Relaxed surfaces of ZrFeMn (Cmcm)

Miller indices refer to the conventional cell with roughly a = 5.1 Å, b = 8.9 Å, c = 8.3 Å. A slab's termination, or an adsorbate's site, needn't be the most stable one. Unless it was free, the lattice is the bulk crystal's, which may come from another functional.

A (110) slab (16 Fe, 16 Mn and 16 Zr atoms), relaxed in r2SCAN:
48
Lattice="5.0536 0 0 0 8.3054 0 0 0 31.0341" pbc="T T F"
Mn 2.531 2.076 7.411
Zr 5.021 0.468 7.573
Zr 5.021 3.685 7.573
Mn 1.243 6.229 8.222
Fe 3.806 6.229 8.328
Fe 2.55 0.009 9.009
Fe 2.55 4.144 9.009
Fe 1.348 2.076 9.641
Mn 3.855 2.076 9.646
Zr 0.056 4.677 10.404
Mn 2.576 6.229 10.447
Zr 0.056 7.781 10.404
Zr 2.579 0.533 11.896
Mn 0.05 2.076 11.855
Zr 2.579 3.62 11.896
Fe 1.273 6.229 12.621
Mn 3.821 6.229 12.597
Fe 0.064 0.001 13.329
Fe 0.064 4.151 13.329
Fe 3.91 2.076 14.048
Mn 1.357 2.076 14.07
Zr 2.605 4.685 14.756
Mn 0.078 6.229 14.8
Zr 2.605 7.773 14.756
Mn 2.605 2.076 16.235
Zr 0.078 0.532 16.278
Zr 0.078 3.62 16.278
Mn 1.326 6.229 16.964
Fe 3.826 6.229 16.987
Fe 2.619 4.154 17.705
Fe 2.619 8.304 17.705
Fe 1.409 2.076 18.413
Mn 3.915 2.076 18.437
Zr 0.103 4.686 19.139
Zr 0.103 7.772 19.139
Mn 2.632 6.229 19.18
Zr 2.627 0.525 20.631
Mn 0.107 2.076 20.588
Zr 2.627 3.628 20.631
Fe 1.334 6.229 21.394
Mn 3.881 6.229 21.388
Fe 0.133 4.162 22.025
Fe 0.133 8.296 22.025
Fe 3.93 2.076 22.706
Mn 1.44 2.076 22.812
Zr 2.716 4.62 23.461
Zr 2.716 7.838 23.461
Mn 0.152 6.229 23.624

A (010) slab (24 Fe, 24 Mn and 24 Zr atoms), relaxed in r2SCAN:
72
Lattice="8.3054 0 0 0 10.1278 0 0 0 26.6739" pbc="T T F"
Fe 2.076 0.041 7.588
Zr 0.583 2.593 7.592
Zr 3.569 2.593 7.592
Fe 2.076 5.105 7.588
Zr 0.583 7.657 7.592
Zr 3.569 7.657 7.592
Mn 6.229 1.34 8.218
Mn 6.229 3.794 8.201
Mn 6.229 6.404 8.218
Mn 6.229 8.858 8.201
Fe 0.014 0.029 8.975
Fe 4.139 0.029 8.975
Fe 0.014 5.093 8.975
Fe 4.139 5.093 8.975
Mn 2.076 1.339 9.701
Mn 2.076 3.825 9.694
Mn 2.076 6.403 9.701
Mn 2.076 8.889 9.694
Fe 6.229 0.038 10.37
Fe 6.229 5.101 10.37
Zr 4.675 2.566 10.453
Zr 7.783 2.566 10.453
Zr 4.675 7.63 10.453
Zr 7.783 7.63 10.453
Zr 0.54 0.09 11.868
Zr 3.613 0.09 11.868
Fe 2.076 2.616 11.925
Zr 0.54 5.154 11.868
Zr 3.613 5.154 11.868
Fe 2.076 7.68 11.925
Mn 6.229 1.294 12.599
Mn 6.229 3.867 12.613
Mn 6.229 6.358 12.599
Mn 6.229 8.931 12.613
Fe 0 2.594 13.337
Fe 4.153 2.594 13.337
Fe 0 7.658 13.337
Fe 4.153 7.658 13.337
Mn 2.076 1.322 14.061
Mn 2.076 3.895 14.075
Mn 2.076 6.386 14.061
Mn 2.076 8.959 14.075
Fe 6.229 2.573 14.749
Fe 6.229 7.637 14.749
Zr 4.692 0.035 14.806
Zr 7.766 0.035 14.806
Zr 4.692 5.099 14.806
Zr 7.766 5.099 14.806
Zr 0.522 2.623 16.221
Zr 3.63 2.623 16.221
Zr 0.522 7.687 16.221
Zr 3.63 7.687 16.221
Fe 2.076 0.087 16.304
Fe 2.076 5.151 16.304
Mn 6.229 1.364 16.979
Mn 6.229 3.849 16.973
Mn 6.229 6.428 16.979
Mn 6.229 8.913 16.973
Fe 4.167 0.096 17.699
Fe 8.292 0.096 17.699
Fe 4.167 5.16 17.699
Fe 8.292 5.16 17.699
Mn 2.076 1.395 18.472
Mn 2.076 3.849 18.456
Mn 2.076 6.459 18.472
Mn 2.076 8.913 18.456
Fe 6.229 0.084 19.086
Zr 4.736 2.596 19.082
Zr 7.722 2.596 19.082
Fe 6.229 5.148 19.086
Zr 4.736 7.66 19.082
Zr 7.722 7.66 19.082

A (132) slab (24 Fe, 24 Mn and 24 Zr atoms), relaxed in r2SCAN:
72
Lattice="8.7409 0 0 0.0361 9.7219 0 0 0 27.9358" pbc="T T F"
Mn 5.888 8.326 7.39
Zr 2.996 2.143 8.361
Zr 1.546 7.031 8.374
Mn 0.77 4.149 8.522
Mn 8.138 8.933 8.503
Fe 3.811 8.955 8.644
Fe 0.14 1.717 8.712
Fe 5.204 4.099 8.655
Fe 4.484 6.607 8.663
Zr 5.854 1.276 8.837
Zr 7.383 6.13 8.869
Mn 2.982 4.789 9.643
Mn 1.624 9.651 9.652
Zr 7.392 3.473 10.468
Zr 5.922 8.365 10.461
Mn 3.729 0.605 10.712
Fe 8.106 0.574 10.661
Fe 4.449 3.019 10.71
Fe 0.809 5.483 10.74
Fe 0.122 7.869 10.7
Mn 5.223 5.468 10.766
Zr 1.525 2.584 11.02
Zr 3.045 7.415 11.014
Mn 5.925 1.267 11.814
Mn 7.384 6.123 11.808
Zr 3.044 4.781 12.612
Zr 1.554 9.652 12.612
Fe 3.738 1.876 12.85
Mn 8.083 1.89 12.871
Fe 0.108 4.334 12.87
Mn 0.864 6.78 12.916
Fe 5.222 6.804 12.947
Fe 4.502 9.195 12.885
Zr 5.906 3.884 13.177
Zr 7.444 8.742 13.158
Mn 1.565 2.564 13.971
Mn 3.041 7.415 13.966
Zr 5.902 1.237 14.778
Zr 7.44 6.095 14.759
Mn 3.741 3.2 15.021
Fe 8.124 3.175 14.989
Fe 0.103 0.784 15.051
Fe 4.498 5.645 15.067
Fe 0.867 8.104 15.086
Mn 5.263 8.089 15.066
Zr 3.051 0.327 15.324
Zr 1.562 5.198 15.325
Mn 5.962 3.856 16.129
Mn 7.421 8.712 16.122
Zr 1.561 2.564 16.923
Zr 3.081 7.396 16.917
Fe 4.483 2.11 17.237
Fe 3.796 4.496 17.196
Mn 8.123 4.511 17.171
Fe 0.156 6.96 17.226
Mn 0.876 9.374 17.225
Fe 5.24 9.405 17.276
Zr 7.424 1.615 17.476
Zr 5.954 6.507 17.469
Mn 2.982 0.328 18.284
Mn 1.623 5.191 18.293
Zr 5.963 3.849 19.067
Zr 7.493 8.704 19.099
Fe 4.465 8.262 19.224
Fe 0.794 1.025 19.293
Fe 0.121 3.373 19.273
Fe 8.143 5.88 19.281
Mn 5.209 1.046 19.433
Mn 3.836 5.83 19.414
Zr 3.06 2.948 19.563
Zr 1.609 7.836 19.575
Mn 7.458 1.653 20.546

A (113) slab (40 Fe, 40 Mn and 40 Zr atoms), relaxed in r2SCAN with the first 38 atoms held:
120
Lattice="10.0653 0 0 2.5475 15.5663 0 0 0 26.496" pbc="T T F"
Fe 1.248 5.732 11.229
Mn 3.794 5.688 11.202
Fe 6.28 5.732 11.229
Mn 8.827 5.688 11.202
Zr 5.077 3.026 11.347
Zr 10.11 3.026 11.347
Mn 5.068 14.691 11.972
Mn 10.101 14.691 11.972
Fe 2.548 11.135 12.183
Fe 7.58 11.135 12.183
Mn 5.06 7.579 12.394
Mn 10.092 7.579 12.394
Zr 2.503 3.678 13.019
Zr 7.536 3.678 13.019
Fe 1.3 0.972 13.136
Fe 6.333 0.972 13.136
Mn 3.786 1.015 13.164
Mn 8.819 1.015 13.164
Zr 2.524 13.886 13.288
Zr 7.556 13.886 13.288
Fe 5.053 5.208 13.354
Fe 10.086 5.208 13.354
Zr 5.098 12.096 13.42
Zr 10.131 12.096 13.42
Mn 6.321 9.4 13.543
Mn 11.353 9.4 13.543
Fe 3.774 9.444 13.571
Fe 8.807 9.444 13.571
Zr 2.571 6.738 13.689
Zr 7.604 6.738 13.689
Mn 5.047 2.837 14.313
Mn 10.08 2.837 14.313
Fe 5.074 14.847 14.524
Fe 10.107 14.847 14.524
Mn 2.554 11.29 14.736
Mn 7.587 11.29 14.736
Zr 5.03 7.389 15.36
Zr 10.062 7.389 15.36
Mn 4.944 0.155 7.631
Mn 9.977 0.155 7.631
Fe 2.596 3.798 7.658
Fe 7.629 3.798 7.658
Mn 6.343 9.177 8.417
Mn 11.376 9.177 8.417
Zr 4.999 11.862 8.403
Zr 10.032 11.862 8.403
Zr 5.058 4.624 8.725
Zr 10.09 4.624 8.725
Zr 2.487 6.441 8.673
Zr 7.52 6.441 8.673
Fe 3.849 9.12 8.674
Fe 8.882 9.12 8.674
Mn 1.256 2.004 8.847
Mn 6.288 2.004 8.847
Fe 2.526 13.42 8.758
Fe 7.558 13.42 8.758
Fe 3.761 2.053 8.987
Fe 8.793 2.053 8.987
Zr 5.073 14.891 9.008
Zr 10.106 14.891 9.008
Mn 2.519 11.003 9.641
Mn 7.551 11.003 9.641
Fe 5.093 7.347 9.781
Fe 10.126 7.347 9.781
Mn 2.53 3.88 10.093
Mn 7.563 3.88 10.093
Zr 7.551 15.531 10.677
Zr 12.584 15.531 10.677
Fe 6.341 12.831 10.777
Fe 11.373 12.831 10.777
Mn 3.819 12.876 10.812
Mn 8.852 12.876 10.812
Zr 5.025 10.181 10.938
Zr 10.058 10.181 10.938
Fe 2.521 1.483 11.006
Fe 7.554 1.483 11.006
Zr 2.557 8.36 11.075
Zr 7.589 8.36 11.075
Mn 1.275 4.723 15.508
Fe 3.814 4.682 15.472
Mn 6.308 4.723 15.508
Fe 8.847 4.682 15.472
Zr 2.524 2.033 15.609
Zr 7.557 2.033 15.609
Fe 2.562 8.934 15.705
Fe 7.595 8.934 15.705
Zr 0.052 0.231 15.767
Zr 5.085 0.231 15.767
Mn 3.806 13.117 15.89
Mn 8.839 13.117 15.89
Fe 6.318 13.15 15.925
Fe 11.35 13.15 15.925
Zr 5.079 10.455 16.026
Zr 10.112 10.455 16.026
Mn 2.539 6.527 16.694
Mn 7.572 6.527 16.694
Fe 5.03 3.035 16.92
Fe 10.062 3.035 16.92
Mn 5.116 14.984 17.059
Mn 10.149 14.984 17.059
Fe 6.29 8.483 17.624
Fe 11.323 8.483 17.624
Zr 2.539 11.116 17.691
Zr 7.572 11.116 17.691
Zr 5.037 5.722 17.86
Zr 10.07 5.722 17.86
Mn 3.769 8.425 17.941
Mn 8.801 8.425 17.941
Fe 5.093 12.593 17.946
Fe 10.126 12.593 17.946
Fe 1.228 1.291 18.023
Fe 6.261 1.291 18.023
Zr 2.601 3.903 17.97
Zr 7.634 3.903 17.97
Mn 3.767 1.225 18.303
Mn 8.8 1.225 18.303
Zr 2.643 14.139 18.312
Zr 7.676 14.139 18.312
Mn 5.165 10.337 19.103
Mn 10.198 10.337 19.103

A (101) slab (40 Fe, 40 Mn and 40 Zr atoms), relaxed in r2SCAN:
120
Lattice="13.0495 0 0 1.4202 13.0045 0 0 0 25.8446" pbc="T T F"
Fe 6.138 1.531 7.648
Fe 8.718 5.94 7.707
Zr 10.825 1.829 8.382
Zr 2.282 4.116 8.421
Zr 5.032 8.34 8.407
Zr 9.533 10.596 8.429
Mn 5.222 3.745 8.491
Mn 10.782 4.775 8.509
Mn 12.45 10.127 8.49
Mn 4.95 11.377 8.49
Mn 8.18 0.51 8.623
Mn 0.612 1.56 8.558
Mn 2.281 7.08 8.579
Mn 7.872 8.126 8.627
Fe 7.349 12.407 8.743
Fe 13.744 12.452 8.729
Zr 8.094 3.461 8.828
Fe 13.149 5.829 8.76
Fe 6.573 5.997 8.762
Zr 3.665 1.305 8.894
Zr 10.771 7.734 8.898
Zr 2.363 9.986 8.984
Fe 12.672 3.644 9.708
Fe 4.265 5.81 9.663
Fe 11.524 12.264 9.659
Fe 6.835 10.196 9.752
Zr 6.193 1.728 10.484
Zr 8.833 5.994 10.51
Zr 13.365 8.191 10.496
Zr 3.051 12.529 10.536
Mn 9.135 1.379 10.727
Mn 1.621 2.476 10.699
Fe 10.435 3.535 10.738
Fe 3.895 3.582 10.714
Mn 3.296 7.893 10.727
Mn 8.833 8.992 10.741
Fe 4.606 10.058 10.729
Fe 11.122 10.055 10.72
Mn 13.461 11.092 10.743
Mn 6.199 4.631 10.774
Mn 11.728 5.74 10.761
Mn 5.932 12.256 10.77
Zr 12 1.078 11.047
Zr 1.635 5.424 11.076
Zr 6.185 7.588 11.075
Zr 8.87 11.926 11.077
Fe 8.173 3.408 11.812
Fe 10.738 7.833 11.849
Fe 2.352 9.896 11.827
Fe 3.531 1.353 11.854
Zr 4.214 5.825 12.628
Zr 11.457 12.326 12.622
Zr 12.73 3.644 12.669
Zr 6.909 10.154 12.665
Mn 5.478 0.106 12.91
Fe 1.262 1.186 12.915
Fe 7.79 1.193 12.918
Mn 10.097 2.277 12.925
Mn 2.583 3.38 12.926
Mn 7.161 5.497 12.919
Mn 12.697 6.599 12.92
Fe 1.954 7.683 12.927
Fe 8.482 7.69 12.93
Mn 4.266 8.77 12.935
Mn 9.811 9.885 12.948
Mn 1.354 11.995 12.897
Zr 5.53 3.051 13.217
Zr 10.064 5.232 13.176
Zr 12.757 9.554 13.224
Zr 4.256 11.727 13.18
Fe 12.056 1.043 13.996
Fe 1.571 5.468 14.033
Fe 6.213 7.523 13.991
Fe 8.812 11.984 14.018
Zr 3.56 1.288 14.77
Zr 8.109 3.452 14.768
Zr 10.793 7.798 14.797
Zr 2.294 9.955 14.768
Mn 6.449 0.983 15.118
Mn 11.066 3.136 15.084
Mn 3.545 4.245 15.071
Fe 5.849 5.293 15.13
Fe 12.359 5.342 15.107
Mn 8.123 6.4 15.146
Mn 13.659 7.497 15.118
Mn 5.233 9.624 15.075
Mn 10.753 10.788 15.103
Fe 6.558 11.823 15.116
Fe 13.091 11.826 15.125
Mn 2.331 12.889 15.104
Zr 9.429 0.685 15.35
Zr 0.911 2.882 15.335
Zr 8.114 9.352 15.309
Zr 3.552 7.148 15.361
Fe 10.121 5.233 16.137
Fe 4.33 11.684 16.093
Fe 5.479 3.066 16.182
Fe 12.691 9.617 16.186
Zr 12.023 1.142 16.947
Zr 8.801 11.895 16.86
Zr 1.65 5.415 17.017
Zr 6.079 7.57 16.951
Fe 3.171 2.88 17.083
Fe 9.644 3.047 17.085
Fe 10.47 9.429 17.116
Fe 3.816 9.474 17.102
Mn 1.872 0.75 17.218
Mn 1.565 8.366 17.221
Mn 7.462 1.796 17.266
Mn 12.011 4.101 17.336
Mn 9.133 7.316 17.287
Zr 4.712 0.536 17.438
Zr 7.462 4.76 17.424
Mn 4.522 5.13 17.355
Mn 6.215 10.504 17.355
Zr 1.631 11.285 17.416
Mn 11.765 11.754 17.355
Zr 11.969 7.048 17.463
Fe 1.026 2.937 18.137
Fe 3.606 7.345 18.197

A (112) slab (16 Fe, 16 Mn and 16 Zr atoms), relaxed in r2SCAN:
48
Lattice="5.0536 0 0 -0.0625 12.0573 0 0 0 26.7676" pbc="T T F"
Zr 2.611 3.486 7.657
Mn 1.28 0.924 7.818
Fe 3.845 1.008 8.12
Mn 2.484 6.441 8.273
Zr 4.955 10.265 8.338
Fe 0.027 2.854 8.88
Fe 2.438 8.845 8.993
Mn 2.455 11.347 9.325
Zr -0.033 7.443 9.476
Fe 1.238 4.806 9.842
Mn 3.757 4.798 9.824
Zr 2.523 2.175 10.315
Zr 0.008 0.35 10.531
Fe 1.268 9.801 10.875
Mn 3.78 9.791 10.881
Zr 2.506 7.151 11.254
Mn 0.025 3.241 11.405
Fe 0.01 5.741 11.818
Fe 2.487 11.748 11.885
Mn -0.025 8.225 12.353
Zr 2.552 4.343 12.474
Fe 3.764 1.643 12.908
Mn 1.268 1.66 12.896
Zr -0.014 11.08 13.252
Zr 2.509 9.251 13.517
Mn 1.29 6.614 13.873
Fe 3.847 6.631 13.861
Zr 0.005 3.931 14.294
Mn 2.583 0.049 14.416
Fe 0.009 8.583 14.884
Fe 2.548 2.533 14.95
Mn 2.533 5.033 15.363
Zr 0.052 1.123 15.514
Fe 1.227 10.53 15.893
Mn 3.769 10.54 15.887
Zr 2.55 7.924 16.238
Zr 0.035 6.099 16.453
Fe 1.32 3.468 16.926
Mn 3.854 3.476 16.945
Zr 2.59 0.831 17.293
Mn 0.04 8.984 17.443
Fe 0.057 11.486 17.776
Fe 2.531 5.42 17.888
Zr 2.594 10.067 18.431
Mn 0.073 1.833 18.495
Fe 3.767 7.266 18.649
Mn 1.279 7.35 18.95
Zr 5.002 4.788 19.111

A (114) slab (24 Fe, 24 Mn and 24 Zr atoms), relaxed in r2SCAN:
72
Lattice="5.0536 0 0 -0.1249 19.354 0 0 0 26.8737" pbc="T T F"
Mn 4.962 1.23 7.404
Zr 4.881 16.209 8.14
Mn 1.139 18.676 8.467
Fe 3.68 18.662 8.63
Zr 2.489 4.979 8.659
Fe 4.996 3.39 8.832
Zr 2.516 1.937 8.913
Fe -0.012 13.197 8.88
Mn 3.78 7.774 8.979
Fe 1.291 7.771 9.279
Mn 2.402 16.688 9.416
Zr 0.006 10.38 9.532
Zr 2.506 12.242 9.837
Mn -0.026 5.72 9.892
Mn 3.691 14.793 10.341
Fe 1.091 14.788 10.368
Zr 0.013 1.14 10.531
Fe 2.522 9.368 10.546
Fe 2.426 18.94 10.671
Zr -0.075 17.456 10.836
Mn 1.287 3.764 10.929
Fe 3.835 3.775 10.925
Mn -0.041 12.789 11.26
Zr 2.506 6.386 11.363
Zr -0.022 8.248 11.677
Mn 2.536 1.818 11.895
Mn 1.215 10.868 12.116
Fe 3.717 10.856 12.131
Zr 2.446 16.529 12.419
Fe -0.006 5.338 12.456
Zr 2.473 13.501 12.648
Fe -0.08 15.004 12.556
Fe 1.225 19.204 12.88
Mn 3.717 19.176 12.883
Mn 2.521 8.878 13.062
Zr 0.016 2.457 13.313
Zr 2.541 4.287 13.563
Mn -0.088 17.221 13.814
Fe 1.208 6.894 13.996
Mn 3.77 6.923 13.993
Zr -0.04 12.598 14.228
Fe 2.512 11.094 14.32
Fe 2.563 1.407 14.42
Zr -0.014 9.57 14.457
Fe 3.769 15.242 14.745
Mn 1.217 15.23 14.76
Mn 0.022 4.927 14.982
Zr 2.455 17.851 15.199
Zr 0.051 0.358 15.513
Mn 2.474 13.309 15.616
Mn 1.27 2.981 15.947
Fe 3.776 2.97 15.951
Zr 2.508 8.643 16.04
Fe 0.006 7.159 16.205
Zr 2.545 5.605 16.345
Fe -0.09 16.73 16.331
Fe 1.341 11.31 16.508
Mn 3.795 11.305 16.534
Mn 2.583 1.024 16.984
Zr -0.073 13.856 17.039
Zr 2.426 15.719 17.344
Mn 0.03 9.411 17.46
Fe 1.141 18.328 17.597
Mn 3.706 18.325 17.898
Fe 2.614 3.355 18.044
Zr 0.041 4.807 17.963
Fe 2.444 12.901 17.996
Zr 0.069 1.766 18.218
Fe 3.807 7.437 18.246
Mn 1.294 7.423 18.408
Zr 2.605 9.889 18.736
Mn 2.649 5.515 19.473

A (132) slab (24 Fe, 24 Mn and 24 Zr atoms, net moment 0.7 μB), relaxed in r2SCAN with the first 24 atoms held:
72
Lattice="8.7409 0 0 0.0361 9.7219 0 0 0 27.1628" pbc="T T F"
Zr 7.406 3.471 11.817
Zr 5.904 8.339 11.829
Mn 3.705 0.576 12.079
Fe 8.099 0.562 12.057
Fe 4.461 3.019 12.1
Fe 0.823 5.476 12.143
Mn 5.216 5.463 12.121
Fe 0.108 7.88 12.1
Zr 1.516 2.568 12.383
Zr 3.053 7.421 12.371
Mn 5.922 1.25 13.187
Mn 7.388 6.102 13.172
Zr 3.053 4.785 13.976
Zr 1.552 9.653 13.988
Fe 3.746 1.876 14.215
Mn 8.094 1.889 14.237
Fe 0.108 4.333 14.259
Mn 0.864 6.776 14.28
Fe 5.211 6.79 14.302
Fe 4.497 9.194 14.259
Zr 5.904 3.881 14.542
Zr 7.442 8.735 14.53
Mn 1.57 2.564 15.346
Mn 3.035 7.415 15.33
Zr 7.372 0.839 7.59
Zr 5.948 5.73 7.599
Mn 5.139 2.867 7.712
Mn 3.698 7.616 7.674
Fe 0.095 5.287 7.848
Fe 0.844 2.794 7.898
Fe 8.213 7.631 7.855
Fe 4.483 0.42 7.968
Zr 3.03 4.82 8.077
Zr 1.515 9.716 8.08
Mn 7.353 3.493 8.843
Mn 5.97 8.345 8.86
Zr 3.015 2.171 9.684
Zr 1.532 7.041 9.685
Fe 0.068 1.707 9.922
Fe 4.479 6.558 9.903
Fe 3.741 8.968 9.872
Mn 8.116 9.002 9.915
Mn 0.839 4.166 9.969
Fe 5.168 4.18 9.952
Zr 5.884 1.273 10.223
Zr 7.405 6.108 10.239
Mn 2.998 4.801 11.017
Mn 1.578 9.669 11.025
Zr 5.919 1.254 16.134
Zr 7.422 6.09 16.14
Mn 3.734 3.202 16.388
Fe 8.149 3.174 16.375
Fe 4.507 5.66 16.431
Mn 5.229 8.07 16.444
Fe 0.091 0.795 16.453
Fe 0.855 8.12 16.468
Zr 3.041 0.33 16.684
Zr 1.562 5.189 16.721
Mn 5.974 3.866 17.486
Mn 7.379 8.726 17.498
Zr 1.597 2.557 18.328
Zr 3.081 7.438 18.321
Fe 0.151 6.915 18.426
Fe 4.483 2.083 18.512
Mn 8.145 4.491 18.543
Fe 3.781 4.6 18.478
Fe 5.185 9.465 18.503
Mn 0.862 9.422 18.673
Zr 7.447 1.643 18.772
Zr 5.924 6.482 18.799
Mn 1.634 5.258 19.745
Mn 3.084 0.366 19.786

A (113) slab (40 Fe, 40 Mn and 40 Zr atoms), relaxed in r2SCAN:
120
Lattice="10.0653 0 0 2.5475 15.5663 0 0 0 26.7074" pbc="T T F"
Mn 4.944 11.998 7.628
Mn 10.028 11.974 7.616
Fe 0.075 0.089 7.665
Mn 3.813 5.475 8.399
Mn 8.845 5.478 8.411
Zr 2.47 8.154 8.399
Zr 7.484 8.151 8.397
Zr 10.033 2.748 8.657
Zr 4.963 2.777 8.744
Fe 1.326 5.43 8.679
Fe 6.346 5.404 8.676
Zr 7.624 0.909 8.808
Zr 2.477 0.966 8.796
Fe 5.028 9.714 8.765
Fe 10.072 9.696 8.76
Mn 6.356 13.866 8.789
Mn 11.354 13.858 8.856
Zr 2.55 11.182 9.021
Zr 7.59 11.177 9.015
Fe 3.801 13.923 8.998
Fe 8.869 13.778 9.113
Mn 5.017 7.299 9.64
Mn 10.047 7.297 9.644
Fe 7.607 3.642 9.783
Fe 2.544 3.673 9.778
Mn 5.056 0.178 10.028
Mn 10.078 0.168 10.107
Zr 5.039 11.835 10.677
Zr 10.076 11.812 10.706
Fe 3.81 9.126 10.778
Fe 8.842 9.127 10.779
Mn 6.322 9.165 10.813
Mn 11.355 9.165 10.814
Zr 2.492 6.475 10.934
Zr 7.531 6.476 10.933
Fe 2.556 13.342 11.022
Fe 7.566 13.336 11.02
Zr 5.062 4.675 11.086
Zr 10.096 4.653 11.068
Mn 1.275 1.99 11.199
Fe 3.765 2.023 11.225
Mn 6.312 1.973 11.194
Fe 8.796 2.021 11.235
Zr 5.12 14.895 11.366
Zr 10.144 14.884 11.389
Mn 2.547 10.983 11.974
Mn 7.568 10.977 11.977
Fe 5.045 7.443 12.184
Fe 10.074 7.437 12.186
Mn 2.545 3.871 12.383
Mn 7.577 3.864 12.386
Zr 7.563 15.536 13.033
Zr 12.604 15.536 13.032
Fe 6.352 12.817 13.158
Fe 11.392 12.825 13.153
Mn 3.815 12.87 13.179
Mn 8.837 12.863 13.182
Fe 2.532 1.495 13.346
Zr 5.035 10.176 13.287
Zr 10.064 10.17 13.298
Fe 7.554 1.497 13.363
Zr 2.569 8.388 13.411
Zr 7.599 8.382 13.421
Mn 3.797 5.695 13.526
Mn 8.819 5.688 13.529
Fe 1.242 5.733 13.555
Fe 6.281 5.741 13.551
Zr 5.07 3.022 13.676
Zr 10.095 3.022 13.677
Mn 5.057 14.694 14.323
Mn 10.089 14.687 14.326
Fe 2.559 11.121 14.522
Fe 7.588 11.115 14.525
Mn 5.066 7.581 14.731
Mn 10.086 7.575 14.735
Zr 2.49 3.674 15.32
Zr 7.513 3.663 15.343
Fe 1.29 0.971 15.474
Mn 3.774 1.018 15.515
Fe 6.321 0.969 15.483
Mn 8.811 1.002 15.509
Zr 2.538 13.905 15.64
Zr 7.572 13.883 15.622
Fe 5.067 5.222 15.689
Fe 10.077 5.216 15.686
Zr 5.103 12.082 15.775
Zr 10.141 12.083 15.775
Fe 3.791 9.431 15.93
Mn 6.311 9.392 15.896
Fe 8.824 9.432 15.931
Mn 11.344 9.392 15.894
Zr 2.557 6.746 16.002
Zr 7.595 6.723 16.032
Mn 10.073 2.823 16.602
Mn 5.031 2.814 16.681
Fe 5.027 14.916 16.926
Fe 10.089 14.885 16.93
Mn 2.586 11.261 17.065
Mn 7.617 11.259 17.068
Fe 3.764 4.78 17.595
Fe 8.833 4.635 17.711
Zr 5.044 7.381 17.693
Zr 10.084 7.376 17.687
Zr 7.609 2.025 17.913
Zr 2.462 2.083 17.901
Mn 1.279 4.7 17.853
Mn 6.277 4.693 17.919
Fe 7.605 8.844 17.944
Fe 2.561 8.862 17.948
Zr 5.122 0.215 17.964
Fe 11.308 13.128 18.029
Fe 6.288 13.153 18.033
Zr 0.053 0.244 18.051
Zr 5.149 10.407 18.312
Zr 10.163 10.404 18.309
Mn 3.789 13.08 18.298
Mn 8.821 13.084 18.309
Fe 10.011 2.903 19.044
Mn 2.606 6.584 19.092
Mn 7.69 6.56 19.08

A (011) slab (32 Fe, 32 Mn and 32 Zr atoms), relaxed in r2SCAN:
96
Lattice="10.1278 0 0 -5.0223 12.0443 0 0 0 26.8295" pbc="T T F"
Zr -4.523 11.493 7.752
Zr 0.541 11.493 7.752
Mn 3.898 2.248 7.91
Mn 8.962 2.248 7.91
Mn 1.314 2.254 7.927
Mn 6.378 2.254 7.927
Zr 2.574 4.959 8.341
Zr 7.638 4.959 8.341
Fe 0.125 8.643 8.446
Fe 5.189 8.643 8.446
Fe 2.553 0.387 9.044
Fe 7.617 0.387 9.044
Fe 0.045 6.34 8.961
Fe 5.109 6.34 8.961
Zr -2.5 7.793 9.442
Zr 2.564 7.793 9.442
Fe 0.092 3.896 9.47
Fe 5.156 3.896 9.47
Mn -3.81 10.374 9.949
Mn -1.212 10.392 9.874
Mn 1.254 10.374 9.949
Mn 3.852 10.392 9.874
Zr 0.014 0.999 10.311
Zr 5.078 0.999 10.311
Zr 2.609 2.789 10.509
Zr 7.673 2.789 10.509
Mn -1.237 5.431 10.881
Mn 1.354 5.425 10.882
Mn 3.827 5.431 10.881
Mn 6.418 5.425 10.882
Zr 0.072 8.027 11.281
Zr 5.136 8.027 11.281
Fe -2.499 11.914 11.417
Fe 2.565 11.914 11.417
Fe 0.043 3.464 11.916
Fe 5.107 3.464 11.916
Fe -2.481 9.446 11.884
Fe 2.583 9.446 11.884
Fe -2.458 7.018 12.427
Fe 2.606 7.018 12.427
Zr 0.04 10.914 12.548
Zr 5.104 10.914 12.548
Mn 1.318 1.512 12.928
Mn 3.808 1.502 12.912
Mn 6.382 1.512 12.928
Mn 8.872 1.502 12.912
Zr 2.557 4.161 13.314
Zr 7.621 4.161 13.314
Zr 0.079 5.905 13.516
Zr 5.143 5.905 13.516
Mn -1.172 8.564 13.917
Mn 1.318 8.554 13.901
Mn 3.892 8.564 13.917
Mn 6.382 8.554 13.901
Zr -2.426 11.197 14.282
Zr 2.638 11.197 14.282
Fe 0.03 3.049 14.402
Fe 5.094 3.049 14.402
Fe 0.053 0.621 14.946
Fe 5.117 0.621 14.946
Fe -2.471 6.602 14.913
Fe 2.593 6.602 14.913
Fe 0.113 10.197 15.412
Fe 5.176 10.197 15.412
Zr 2.564 2.039 15.549
Zr 7.628 2.039 15.549
Mn -1.19 4.635 15.948
Mn 1.282 4.641 15.947
Mn 3.873 4.635 15.948
Mn 6.346 4.641 15.947
Zr 0.027 7.277 16.32
Zr 5.091 7.277 16.32
Zr -2.442 9.067 16.519
Zr 2.622 9.067 16.519
Mn -3.64 11.736 16.88
Mn 1.424 11.736 16.88
Mn -1.174 11.719 16.956
Mn 3.89 11.719 16.956
Zr 0.073 2.273 17.388
Zr 5.137 2.273 17.388
Fe -2.519 6.17 17.36
Fe 2.545 6.17 17.36
Fe 0.083 9.679 17.785
Fe 5.147 9.679 17.785
Fe 2.591 3.726 17.869
Fe 7.655 3.726 17.869
Fe 2.511 1.423 18.383
Fe 7.575 1.423 18.383
Zr 0.062 5.107 18.488
Zr 5.126 5.107 18.488
Mn -1.262 7.818 18.919
Mn 1.322 7.812 18.903
Mn 3.802 7.818 18.919
Mn 6.386 7.812 18.903
Zr -2.927 10.618 19.078
Zr 2.137 10.618 19.078
